Relaxed structures: Pm-3m KMgF3(100) on Cm InGa3N4(010) [wurtzite (11-20)]

4 cells of KMgF3(100) on 1 of InGa3N4(010), with [011] along [001]; the film is strained by +1.6% and −4.5% in the plane and +1.1% along its normal. The learned potential PET-MAD placed the film on the substrate, for up to three pairs of terminations. DFT then relaxed up to 6 Å on each side of the interface, with the rest of the substrate held and the rest of the film rigid, and the same atoms of each slab alone.

The interface (60 F, 42 Ga, 14 In, 20 K, 20 Mg and 56 N atoms), relaxed in r2SCAN+rVV10:
212
Lattice="5.6767 0 0 0.0513 10.6655 0 0 0 56" pbc="T T F"
N 0.993 0.773 7.274
In 2.765 5.261 7.427
N 0.87 6.091 7.432
N 2.895 3.227 7.486
N 2.797 8.745 7.615
Ga 1.182 2.551 7.728
Ga 2.637 10.587 7.698
Ga 1.158 7.874 7.779
In 5.63 0.019 8.949
Ga 5.699 5.362 9.015
N 3.924 6.105 8.977
N 3.65 0.702 9.091
Ga 3.817 2.658 9.065
N 0.016 3.348 9.077
Ga 3.828 8.039 9.086
N 5.69 8.57 9.144
Ga 2.792 0.013 10.732
N 1.018 0.766 10.658
Ga 0.97 2.702 10.744
N 2.871 3.216 10.722
In 2.882 5.346 10.676
N 0.857 5.998 10.699
N 2.851 8.668 10.739
Ga 0.977 7.957 10.755
In 0.002 0 12.337
N 3.672 0.67 12.337
Ga 3.78 2.625 12.337
N 5.662 3.346 12.337
Ga 5.674 5.354 12.337
N 3.914 6.117 12.337
Ga 3.816 8.043 12.337
N 0.043 8.541 12.337
Ga 2.81 0.021 13.969
N 1.05 0.784 13.969
Ga 0.952 2.711 13.969
N 2.856 3.208 13.969
In 2.866 5.333 13.969
N 0.859 6.002 13.969
Ga 0.968 7.957 13.969
N 2.85 8.679 13.969
In 0.002 0 15.601
N 3.672 0.67 15.601
Ga 3.78 2.625 15.601
N 5.662 3.346 15.601
Ga 5.674 5.354 15.601
N 3.914 6.117 15.601
Ga 3.816 8.043 15.601
N 0.043 8.541 15.601
Ga 2.81 0.021 17.232
N 1.05 0.784 17.232
Ga 0.952 2.711 17.232
N 2.856 3.208 17.232
In 2.866 5.333 17.232
N 0.859 6.002 17.232
Ga 0.968 7.957 17.232
N 2.85 8.679 17.232
In 0.002 0 18.864
N 3.672 0.67 18.864
Ga 3.78 2.625 18.864
N 5.662 3.346 18.864
Ga 5.674 5.354 18.864
N 3.914 6.117 18.864
Ga 3.816 8.043 18.864
N 0.043 8.541 18.864
Ga 2.81 0.021 20.496
N 1.05 0.784 20.496
Ga 0.952 2.711 20.496
N 2.856 3.208 20.496
In 2.866 5.333 20.496
N 0.859 6.002 20.496
Ga 0.968 7.957 20.496
N 2.85 8.679 20.496
In 0.002 0 22.128
N 3.672 0.67 22.128
Ga 3.78 2.625 22.128
N 5.662 3.346 22.128
Ga 5.674 5.354 22.128
N 3.914 6.117 22.128
Ga 3.816 8.043 22.128
N 0.043 8.541 22.128
Ga 2.81 0.021 23.759
N 1.05 0.784 23.759
Ga 0.952 2.711 23.759
N 2.856 3.208 23.759
In 2.866 5.333 23.759
N 0.859 6.002 23.759
Ga 0.968 7.957 23.759
N 2.85 8.679 23.759
Ga 3.791 2.623 25.333
Ga 3.842 8.038 25.338
In 0.023 0.016 25.446
N 3.675 0.67 25.382
N 5.662 3.34 25.36
Ga 5.673 5.355 25.387
N 3.904 6.11 25.419
N 0.062 8.551 25.376
N 2.814 3.25 26.932
Ga 2.832 0.029 27.048
Ga 0.957 2.7 26.999
N 0.87 6.034 27.021
Ga 1.006 7.994 27.032
N 2.873 8.689 26.989
N 1.06 0.776 27.133
In 2.859 5.356 27.112
Ga 3.932 2.55 28.291
Ga 4.046 7.94 28.325
N 5.599 3.378 28.492
Ga 5.61 5.28 28.531
N 3.708 0.74 28.588
N 0.078 8.61 28.587
N 3.932 6.129 28.73
In 0.006 0.04 28.82
F 1.305 5.076 30.151
F 1.517 10.284 30.477
Mg 3.2 0.65 30.649
F 2.071 2.285 30.578
Mg 0.376 3.278 30.622
Mg 3.26 5.972 30.689
F 2.112 7.55 30.678
Mg 0.436 8.481 30.715
F 4.897 1.726 30.839
F 4.568 9.813 30.832
F 4.43 4.402 30.892
F 4.795 7.145 31.097
F 3.101 0.576 32.679
F 0.535 3.295 32.676
F 3.044 5.843 32.704
F 0.574 8.638 32.73
K 0.388 0.577 32.775
K 3.256 3.209 32.779
K 0.413 5.892 32.786
K 3.294 8.57 32.761
Mg 3.215 0.573 34.713
F 1.808 1.907 34.746
F 4.653 1.909 34.685
Mg 0.409 3.247 34.709
F 4.66 4.574 34.698
Mg 3.232 5.903 34.712
F 4.672 7.239 34.681
Mg 0.437 8.579 34.718
F 4.69 9.914 34.706
F 1.823 4.567 34.789
F 1.834 7.24 34.766
F 1.857 9.912 34.778
K 0.385 0.577 36.725
F 3.223 0.577 36.725
F 0.398 3.243 36.725
K 3.236 3.243 36.725
K 0.41 5.909 36.725
F 3.249 5.909 36.725
F 0.423 8.576 36.725
K 3.262 8.576 36.725
Mg 3.223 0.577 38.722
F 1.81 1.91 38.722
F 4.649 1.91 38.722
Mg 0.398 3.243 38.722
F 1.823 4.576 38.722
F 4.662 4.576 38.722
Mg 3.249 5.909 38.722
F 1.836 7.242 38.722
F 4.674 7.242 38.722
Mg 0.423 8.576 38.722
F 1.849 9.909 38.722
F 4.687 9.909 38.722
K 0.385 0.577 40.719
F 3.223 0.577 40.719
F 0.398 3.243 40.719
K 3.236 3.243 40.719
K 0.41 5.909 40.719
F 3.249 5.909 40.719
F 0.423 8.576 40.719
K 3.262 8.576 40.719
Mg 3.223 0.577 42.716
F 1.81 1.91 42.716
F 4.649 1.91 42.716
Mg 0.398 3.243 42.716
F 1.823 4.576 42.716
F 4.662 4.576 42.716
Mg 3.249 5.909 42.716
F 1.836 7.242 42.716
F 4.674 7.242 42.716
Mg 0.423 8.576 42.716
F 1.849 9.909 42.716
F 4.687 9.909 42.716
K 0.381 0.575 44.711
F 3.222 0.577 44.718
F 0.397 3.244 44.718
K 3.232 3.242 44.711
K 0.407 5.908 44.711
F 3.248 5.91 44.718
F 0.422 8.577 44.718
K 3.258 8.574 44.711
Mg 3.222 0.578 46.727
F 1.81 1.911 46.713
F 4.648 1.91 46.712
Mg 0.397 3.244 46.727
F 1.823 4.576 46.712
F 4.661 4.577 46.713
Mg 3.248 5.91 46.727
F 1.835 7.243 46.713
F 4.674 7.243 46.712
Mg 0.422 8.577 46.727
F 1.849 9.909 46.712
F 4.687 9.91 46.713
K 0.385 0.579 48.668
F 3.221 0.579 48.724
F 0.396 3.245 48.724
K 3.237 3.246 48.668
K 0.411 5.912 48.668
F 3.247 5.912 48.724
F 0.421 8.578 48.724
K 3.262 8.579 48.668

The strained slab of Pm-3m KMgF3(100) alone (60 F, 20 K and 20 Mg atoms), relaxed in r2SCAN+rVV10:
100
Lattice="5.6767 0 0 0.0513 10.6655 0 0 0 32" pbc="T T F"
F 1.804 1.914 6.964
F 4.642 1.917 6.983
F 1.817 4.584 6.984
F 4.655 4.581 6.963
F 1.829 7.247 6.963
F 4.667 7.25 6.983
F 1.843 9.915 6.982
F 4.681 9.914 6.963
Mg 3.218 0.583 7.09
Mg 0.393 3.249 7.091
Mg 3.244 5.915 7.091
Mg 0.418 8.582 7.09
K 0.379 0.583 8.983
F 3.216 0.582 9.043
F 0.39 3.249 9.043
K 3.235 3.249 8.987
K 0.404 5.917 8.989
F 3.244 5.915 9.044
F 0.417 8.581 9.043
K 3.257 8.582 8.987
Mg 3.219 0.582 11.042
F 1.807 1.916 11.032
F 4.646 1.913 11.033
Mg 0.394 3.248 11.042
F 1.818 4.582 11.035
F 4.656 4.579 11.034
Mg 3.245 5.914 11.043
F 1.833 7.249 11.033
F 4.672 7.245 11.034
Mg 0.419 8.581 11.042
F 1.842 9.916 11.034
F 4.679 9.911 11.032
K 0.38 0.581 13.038
F 3.219 0.581 13.038
F 0.393 3.247 13.038
K 3.232 3.247 13.038
K 0.406 5.914 13.038
F 3.244 5.914 13.038
F 0.419 8.58 13.038
K 3.257 8.58 13.038
Mg 3.219 0.581 15.035
F 1.806 1.914 15.035
F 4.644 1.914 15.035
Mg 0.393 3.247 15.035
F 1.819 4.581 15.035
F 4.657 4.581 15.035
Mg 3.244 5.914 15.035
F 1.832 7.247 15.035
F 4.67 7.247 15.035
Mg 0.419 8.58 15.035
F 1.844 9.913 15.035
F 4.683 9.913 15.035
K 0.38 0.581 17.032
F 3.219 0.581 17.032
F 0.393 3.247 17.032
K 3.232 3.247 17.032
K 0.406 5.914 17.032
F 3.244 5.914 17.032
F 0.419 8.58 17.032
K 3.257 8.58 17.032
Mg 3.219 0.581 19.029
F 1.806 1.914 19.029
F 4.644 1.914 19.029
Mg 0.393 3.247 19.029
F 1.819 4.581 19.029
F 4.657 4.581 19.029
Mg 3.244 5.914 19.029
F 1.832 7.247 19.029
F 4.67 7.247 19.029
Mg 0.419 8.58 19.029
F 1.844 9.913 19.029
F 4.683 9.913 19.029
K 0.377 0.58 21.024
F 3.218 0.582 21.031
F 0.392 3.248 21.031
K 3.228 3.246 21.024
K 0.402 5.912 21.024
F 3.243 5.915 21.031
F 0.418 8.581 21.031
K 3.254 8.579 21.024
Mg 3.217 0.582 23.04
F 1.805 1.915 23.026
F 4.644 1.914 23.026
Mg 0.392 3.248 23.04
F 1.818 4.581 23.026
F 4.656 4.581 23.026
Mg 3.243 5.915 23.04
F 1.831 7.248 23.026
F 4.67 7.247 23.026
Mg 0.418 8.581 23.04
F 1.844 9.913 23.026
F 4.682 9.914 23.026
K 0.381 0.584 24.982
F 3.217 0.583 25.037
F 0.391 3.249 25.037
K 3.232 3.25 24.982
K 0.406 5.917 24.982
F 3.242 5.916 25.037
F 0.417 8.582 25.037
K 3.258 8.583 24.982

The interface (60 F, 42 Ga, 14 In, 20 K, 20 Mg and 56 N atoms), relaxed in r2SCAN+rVV10:
212
Lattice="5.6767 0 0 0.0513 10.6655 0 0 0 56" pbc="T T F"
N 0.993 0.773 7.117
N 2.895 3.227 7.329
In 2.765 5.261 7.269
N 0.87 6.091 7.274
N 2.797 8.745 7.458
Ga 2.637 10.587 7.54
Ga 1.182 2.551 7.571
Ga 1.158 7.874 7.621
In 5.63 0.019 8.791
N 3.924 6.105 8.82
N 3.65 0.702 8.934
Ga 3.817 2.658 8.908
N 0.016 3.348 8.92
Ga 5.699 5.362 8.858
Ga 3.828 8.039 8.928
N 5.69 8.57 8.986
N 1.018 0.766 10.501
In 2.882 5.346 10.518
N 0.857 5.998 10.541
Ga 2.792 0.013 10.574
Ga 0.97 2.702 10.587
N 2.871 3.216 10.564
Ga 0.977 7.957 10.597
N 2.851 8.668 10.581
In 0.002 0 12.18
N 3.672 0.67 12.18
Ga 3.78 2.625 12.18
N 5.662 3.346 12.18
Ga 5.674 5.354 12.18
N 3.914 6.117 12.18
Ga 3.816 8.043 12.18
N 0.043 8.541 12.18
Ga 2.81 0.021 13.812
N 1.05 0.784 13.812
Ga 0.952 2.711 13.812
N 2.856 3.208 13.812
In 2.866 5.333 13.812
N 0.859 6.002 13.812
Ga 0.968 7.957 13.812
N 2.85 8.679 13.812
In 0.002 0 15.443
N 3.672 0.67 15.443
Ga 3.78 2.625 15.443
N 5.662 3.346 15.443
Ga 5.674 5.354 15.443
N 3.914 6.117 15.443
Ga 3.816 8.043 15.443
N 0.043 8.541 15.443
Ga 2.81 0.021 17.075
N 1.05 0.784 17.075
Ga 0.952 2.711 17.075
N 2.856 3.208 17.075
In 2.866 5.333 17.075
N 0.859 6.002 17.075
Ga 0.968 7.957 17.075
N 2.85 8.679 17.075
In 0.002 0 18.707
N 3.672 0.67 18.707
Ga 3.78 2.625 18.707
N 5.662 3.346 18.707
Ga 5.674 5.354 18.707
N 3.914 6.117 18.707
Ga 3.816 8.043 18.707
N 0.043 8.541 18.707
Ga 2.81 0.021 20.338
N 1.05 0.784 20.338
Ga 0.952 2.711 20.338
N 2.856 3.208 20.338
In 2.866 5.333 20.338
N 0.859 6.002 20.338
Ga 0.968 7.957 20.338
N 2.85 8.679 20.338
In 0.002 0 21.97
N 3.672 0.67 21.97
Ga 3.78 2.625 21.97
N 5.662 3.346 21.97
Ga 5.674 5.354 21.97
N 3.914 6.117 21.97
Ga 3.816 8.043 21.97
N 0.043 8.541 21.97
Ga 2.81 0.021 23.602
N 1.05 0.784 23.602
Ga 0.952 2.711 23.602
N 2.856 3.208 23.602
In 2.866 5.333 23.602
N 0.859 6.002 23.602
Ga 0.968 7.957 23.602
N 2.85 8.679 23.602
N 3.679 0.671 25.22
Ga 3.784 2.626 25.198
N 5.66 3.34 25.198
Ga 5.662 5.351 25.221
Ga 3.833 8.041 25.202
N 0.052 8.555 25.203
In 0.026 0.018 25.281
N 3.896 6.11 25.263
Ga 0.953 2.713 26.847
N 2.821 3.243 26.815
Ga 2.852 0.034 26.894
N 0.85 6.033 26.864
Ga 0.984 7.992 26.855
N 2.858 8.688 26.855
N 1.079 0.785 26.963
In 2.839 5.355 26.952
Ga 3.928 2.549 28.224
N 5.6 3.405 28.328
Ga 5.512 5.272 28.318
Ga 3.997 7.932 28.255
N 3.733 0.731 28.441
N 0.055 8.584 28.401
N 3.883 6.119 28.592
In 5.724 10.637 28.574
F 0.475 0.214 30.736
F 3.314 2.886 30.765
F 0.5 5.504 30.753
F 3.34 8.259 30.773
K 0.525 2.894 30.901
K 0.552 8.1 30.935
K 3.207 0.201 30.961
K 3.255 5.517 30.987
Mg 0.446 0.196 32.836
F 1.871 1.526 32.828
F 4.72 1.524 32.805
Mg 3.311 2.862 32.792
F 4.736 4.189 32.84
Mg 0.474 5.521 32.806
F 4.745 6.86 32.829
Mg 3.338 8.201 32.79
F 1.902 9.526 32.837
F 4.764 9.534 32.819
F 1.883 4.183 32.858
F 1.908 6.857 32.851
F 0.447 0.2 34.825
K 3.29 0.196 34.839
K 0.465 2.869 34.836
F 3.31 2.852 34.815
F 0.473 5.531 34.822
K 3.317 5.529 34.834
K 0.492 8.189 34.835
F 3.336 8.203 34.814
Mg 0.453 0.196 36.826
F 1.878 1.53 36.826
F 4.717 1.53 36.826
Mg 3.304 2.863 36.826
F 1.891 4.196 36.826
F 4.729 4.196 36.826
Mg 0.478 5.529 36.826
F 1.904 6.862 36.826
F 4.742 6.862 36.826
Mg 3.33 8.195 36.826
F 1.917 9.529 36.826
F 4.755 9.529 36.826
F 0.453 0.196 38.823
K 3.291 0.196 38.823
K 0.466 2.863 38.823
F 3.304 2.863 38.823
F 0.478 5.529 38.823
K 3.317 5.529 38.823
K 0.491 8.195 38.823
F 3.33 8.195 38.823
Mg 0.453 0.196 40.82
F 1.878 1.53 40.82
F 4.717 1.53 40.82
Mg 3.304 2.863 40.82
F 1.891 4.196 40.82
F 4.729 4.196 40.82
Mg 0.478 5.529 40.82
F 1.904 6.862 40.82
F 4.742 6.862 40.82
Mg 3.33 8.195 40.82
F 1.917 9.529 40.82
F 4.755 9.529 40.82
F 0.453 0.196 42.817
K 3.291 0.196 42.817
K 0.466 2.863 42.817
F 3.304 2.863 42.817
F 0.478 5.529 42.817
K 3.317 5.529 42.817
K 0.491 8.195 42.817
F 3.33 8.195 42.817
Mg 0.456 0.198 44.813
F 1.878 1.532 44.82
F 4.716 1.527 44.822
Mg 3.308 2.864 44.813
F 1.89 4.193 44.822
F 4.729 4.198 44.82
Mg 0.482 5.53 44.813
F 1.904 6.865 44.82
F 4.742 6.86 44.822
Mg 3.333 8.197 44.813
F 1.916 9.526 44.822
F 4.755 9.531 44.82
F 0.452 0.198 46.809
F 3.303 2.865 46.809
F 0.478 5.531 46.809
F 3.329 8.197 46.809
K 3.289 0.198 46.861
K 0.464 2.864 46.861
K 3.315 5.53 46.861
K 0.489 8.197 46.861
Mg 0.45 0.198 48.763
Mg 3.301 2.864 48.763
Mg 0.476 5.53 48.763
Mg 3.327 8.197 48.763
F 1.875 1.53 48.866
F 4.714 1.531 48.886
F 1.888 4.197 48.886
F 4.726 4.196 48.866
F 1.901 6.863 48.866
F 4.739 6.863 48.886
F 1.914 9.53 48.886
F 4.752 9.529 48.866

The strained slab of Pm-3m KMgF3(100) alone (60 F, 20 K and 20 Mg atoms), relaxed in r2SCAN+rVV10:
100
Lattice="5.6767 0 0 0.0513 10.6655 0 0 0 32" pbc="T T F"
F 0.445 0.203 6.966
K 3.284 0.203 7.023
K 0.458 2.869 7.023
F 3.296 2.869 6.966
F 0.47 5.535 6.966
K 3.31 5.536 7.023
K 0.484 8.202 7.023
F 3.321 8.202 6.966
Mg 0.445 0.202 8.956
F 1.871 1.535 8.975
F 4.709 1.535 8.976
Mg 3.296 2.869 8.956
F 1.883 4.201 8.976
F 4.722 4.202 8.975
Mg 0.471 5.535 8.956
F 1.896 6.868 8.975
F 4.734 6.868 8.976
Mg 3.322 8.201 8.956
F 1.909 9.534 8.976
F 4.748 9.534 8.975
F 0.445 0.202 10.97
K 3.284 0.202 10.978
K 0.459 2.868 10.978
F 3.296 2.868 10.97
F 0.471 5.535 10.97
K 3.31 5.535 10.978
K 0.484 8.201 10.978
F 3.322 8.201 10.97
Mg 0.446 0.201 12.974
F 1.871 1.535 12.974
F 4.71 1.535 12.974
Mg 3.297 2.868 12.974
F 1.884 4.201 12.974
F 4.722 4.201 12.974
Mg 0.471 5.534 12.974
F 1.897 6.867 12.974
F 4.735 6.867 12.974
Mg 3.322 8.201 12.974
F 1.91 9.534 12.974
F 4.748 9.534 12.974
F 0.446 0.201 14.971
K 3.284 0.201 14.971
K 0.459 2.868 14.971
F 3.297 2.868 14.971
F 0.471 5.534 14.971
K 3.31 5.534 14.971
K 0.484 8.201 14.971
F 3.322 8.201 14.971
Mg 0.446 0.201 16.968
F 1.871 1.535 16.968
F 4.71 1.535 16.968
Mg 3.297 2.868 16.968
F 1.884 4.201 16.968
F 4.722 4.201 16.968
Mg 0.471 5.534 16.968
F 1.897 6.867 16.968
F 4.735 6.867 16.968
Mg 3.322 8.201 16.968
F 1.91 9.534 16.968
F 4.748 9.534 16.968
F 0.446 0.201 18.965
K 3.284 0.201 18.965
K 0.459 2.868 18.965
F 3.297 2.868 18.965
F 0.471 5.534 18.965
K 3.31 5.534 18.965
K 0.484 8.201 18.965
F 3.322 8.201 18.965
Mg 0.449 0.203 20.961
F 1.871 1.537 20.968
F 4.709 1.532 20.97
Mg 3.3 2.869 20.961
F 1.883 4.198 20.97
F 4.722 4.203 20.968
Mg 0.475 5.535 20.961
F 1.897 6.87 20.968
F 4.734 6.864 20.97
Mg 3.326 8.202 20.961
F 1.909 9.531 20.97
F 4.748 9.536 20.968
F 0.445 0.203 22.957
K 3.282 0.203 23.009
K 0.457 2.869 23.009
F 3.296 2.87 22.957
F 0.471 5.536 22.957
K 3.308 5.535 23.009
K 0.482 8.202 23.009
F 3.322 8.202 22.957
Mg 0.443 0.203 24.911
Mg 3.294 2.869 24.911
Mg 0.469 5.535 24.911
Mg 3.32 8.202 24.911
F 1.868 1.535 25.014
F 4.707 1.536 25.034
F 1.881 4.202 25.034
F 4.719 4.201 25.014
F 1.894 6.868 25.014
F 4.732 6.868 25.034
F 1.907 9.535 25.034
F 4.745 9.534 25.014
